Relaxed structures from a DFT study of a Ge dangling bond (backed by three Ge) near the interface of Al2O3 on Ge(001)

They can include metastable forms and reference structures, such as a clean host or a free molecule. Learned potentials proposed many of the starting structures, and made any amorphous part.

A reaction's end (Al52Ge96H5O90, net moment 1 μB), relaxed in HSE06:
243
Lattice="11.3521 0 0 0 11.3521 0 0.9681 0.4424 29.8057" pbc="T T T"
O 8.433 8.737 0.035
Ge 4.401 4.264 0.439
Ge 5.042 10.543 0.436
Ge 2.065 1.945 0.514
Ge 7.484 1.424 0.668
Ge 10.607 4.872 0.741
Ge 1.073 6.554 0.796
Ge 9.77 9.629 0.756
Ge 7.107 7.024 0.855
H 6.042 5.856 1.136
Ge 3.358 0.299 1.881
Ge 0.325 3.037 1.926
Ge 5.999 2.975 1.912
Ge 3.096 5.774 1.95
Ge 0.205 8.499 2.036
Ge 5.928 8.802 1.961
Ge 8.873 5.878 2.092
Ge 8.813 0.047 2.158
Ge 1.748 10.121 3.191
Ge 4.49 7.307 3.305
Ge 10.295 1.555 3.368
Ge 1.779 4.335 3.449
Ge 7.391 4.412 3.365
Ge 4.645 1.611 3.463
Ge 7.363 10.029 3.526
Ge 10.2 7.245 3.603
Ge 0.374 0.135 4.771
Ge 8.817 2.97 4.793
Ge 5.945 5.867 4.753
Ge 3.079 8.691 4.758
Ge 5.992 0.152 4.898
Ge 3.179 2.963 4.896
Ge 0.329 5.762 4.868
Ge 8.787 8.66 4.972
Ge 4.583 4.442 6.238
Ge 10.233 4.368 6.246
Ge 1.71 7.253 6.235
Ge 4.523 10.068 6.222
Ge 10.267 10.113 6.248
Ge 1.746 1.534 6.269
Ge 7.43 1.567 6.273
Ge 7.35 7.208 6.286
Ge 3.154 0.117 7.69
Ge 8.852 0.158 7.698
Ge 0.299 2.964 7.672
Ge 5.99 3.003 7.669
Ge 3.146 5.84 7.663
Ge 8.817 5.793 7.669
Ge 0.288 8.654 7.676
Ge 5.942 8.667 7.671
Ge 4.576 1.559 9.092
Ge 10.251 1.574 9.118
Ge 1.722 4.404 9.082
Ge 7.422 4.386 9.094
Ge 10.217 7.226 9.104
Ge 4.545 7.252 9.089
Ge 1.717 10.064 9.076
Ge 7.394 10.076 9.085
Ge 6.019 0.169 10.538
Ge 3.108 2.945 10.51
Ge 8.817 2.972 10.537
Ge 6 5.835 10.461
Ge 11.661 5.819 10.536
Ge 3.108 8.65 10.499
Ge 8.792 8.65 10.531
Ge 11.687 11.5 10.496
Ge 4.576 4.402 11.814
Ge 10.268 4.351 11.947
Ge 4.522 10.085 11.866
Ge 10.242 10.119 11.874
Ge 1.702 1.527 11.997
Ge 7.448 1.566 12.012
Ge 7.359 7.217 11.954
Ge 1.708 7.275 11.968
Ge 5.946 3.049 13.31
Ge 3.185 5.78 13.253
Ge 8.843 5.785 13.325
Ge 5.876 8.672 13.305
Ge 11.633 8.775 13.352
Ge 3.152 11.437 13.392
Ge 8.968 11.521 13.413
Ge 11.565 2.866 13.456
Ge 1.81 4.317 14.638
Ge 7.369 10.098 14.591
Ge 4.656 1.502 14.723
Ge 10.2 7.317 14.686
Ge 7.463 4.333 14.773
Ge 4.48 7.211 14.751
Ge 1.656 10.157 14.913
Ge 10.137 1.633 15.144
Ge 11.778 5.894 15.833
Ge 6.459 0.496 15.972
Ge 6.272 6.067 15.996
Ge 8.558 8.583 16.032
Ge 3.11 2.796 16.108
Ge 2.782 8.357 16.162
Ge 7.913 2.49 16.39
Ge 0.584 0.446 16.566
O 7.47 7.25 16.659
O 1.512 7.062 16.819
H 11.053 5.212 17.007
O 1.772 1.913 17.08
O 6.382 3.145 17.37
O 9.098 9.505 17.377
H 5.956 11.514 17.364
O 3.601 9.118 17.461
O 3.589 3.547 17.641
O 5.795 5.851 17.719
O 8.707 2.332 18.05
O 11.72 10.987 18.066
O 6.479 9.148 18.198
Al 5.254 4.226 18.401
Al 1.842 3.153 18.576
Al 0.996 6.75 18.591
Al 6.602 7.353 18.56
Al 4.788 9.171 18.692
O 1.697 5.086 18.798
Al 7.054 2.401 18.98
O 11.411 3.06 18.976
Al 8.367 9.362 18.991
O 5.807 1.239 19.178
O 1.27 8.323 19.171
O 10.757 6.198 19.324
O 8.151 7.57 19.38
Al 11.705 9.776 19.376
Al 9.868 2.216 19.543
O 5.063 7.676 19.579
O 6.591 3.934 19.724
O 4.367 4.778 19.824
O 10.075 9.151 19.825
O 4.461 10.394 19.918
Al 11.198 4.572 20.032
O 7.723 10.643 20.045
O 2.494 3.009 20.221
Al 6.039 11.276 20.207
O 8.114 1.883 20.343
Al 2.711 4.923 20.331
Al 9.796 7.427 20.33
O 10.268 0.693 20.552
O 9.767 3.731 20.677
O 1.362 10.693 20.685
Al 5.624 4.421 21.138
O 2.954 6.57 21.083
Al 3.101 10.475 21.079
O 1.064 4.959 21.269
Al 4.529 7.492 21.273
Al 8.542 11.655 21.357
Al 8.41 3.109 21.61
Al 11.621 0.432 21.653
O 5.66 6.12 21.69
O 11.163 7.36 21.717
O 8.777 6.966 21.807
Al 2.726 2.383 21.869
Al 1.394 6.6 21.926
O 3.458 0.651 21.996
O 3.512 8.989 21.988
O 6.278 11.524 21.973
O 4.566 3.292 22.052
O 6.25 8.502 22.106
O 0.973 1.884 22.318
O 7.262 4.208 22.325
Al 7.078 6.97 22.282
O 8.821 1.663 22.569
O 8.502 10.328 22.678
Al 4.917 0.593 23.04
Al 10.031 7.086 23.056
Al 6.766 9.851 23.117
O 11.276 10.874 23.15
O 2.583 3.235 23.492
O 1.704 6.684 23.585
Al 3.852 9.067 23.745
Al 4.305 3.442 23.802
O 5.112 10.37 23.837
O 7.412 6.431 23.945
Al 9.766 10.231 23.975
Al 0.903 2.681 24.05
Al 7.116 4.579 24.09
O 10.379 5.766 24.225
O 9.987 8.435 24.178
O 4.836 1.811 24.295
Al 8.872 1.823 24.286
O 4.422 7.581 24.335
O 10.301 2.882 24.421
O 7.378 2.754 24.545
O 5.306 4.762 24.502
O 2.589 10.011 24.63
Al 1.044 10.899 24.562
Al 12.12 5.913 24.727
O 7.132 9.11 24.834
O 1.319 1.222 25.046
O 9.031 11.553 24.983
O 0.879 4.226 25.177
Al 9.934 4.382 25.387
Al 4.883 6.333 25.399
Al 7.653 7.463 25.373
O 11.204 10.051 25.57
O 8.156 4.692 25.662
Al 5.179 1.442 26.037
Al 10.688 8.236 25.958
O 12.01 6.97 26.139
O 6.584 11.709 26.164
Al 7.303 3.215 26.302
Al 6.432 9.955 26.286
O 3.717 0.572 26.448
O 6.313 6.878 26.418
O 9.031 7.639 26.433
Al 3.243 10.14 26.355
O 2.765 3.089 26.675
O 3.746 5.869 26.677
Al 8.402 11.651 26.717
Al 2.121 1.433 26.752
O 5.665 2.945 26.792
O 8.52 2.127 26.877
O 4.875 9.601 26.946
Al 0.92 3.83 26.955
O 10.456 4.042 27.04
O 2.759 8.499 26.954
O 1.689 10.962 27.209
Al 2.142 6.826 27.255
O 7.918 9.951 27.332
Al 11.258 10.553 27.422
O 11.937 2.159 27.476
Al 3.471 4.352 27.614
O 9.988 11.735 27.561
Al 10.142 2.261 27.74
O 10.715 8.893 27.653
O 1.779 5.084 27.867
Al 8.984 8.666 28.047
Al 6.348 6.797 28.212
Al 3.877 8.615 28.418
O 6.063 5.144 28.718
O 7.956 7.379 28.842
H 5.553 10.501 28.892
O 2.578 1.344 29.005
O 2.544 7.32 28.963
O 5.24 7.781 29.038
Al 2.115 11.023 28.982
H 10.992 5.018 29.177
O 11.757 10.768 29.284
O 9.592 2.59 29.402
O 3.933 3.751 29.387
O 3.289 9.916 29.442
O 7.285 0.776 29.697
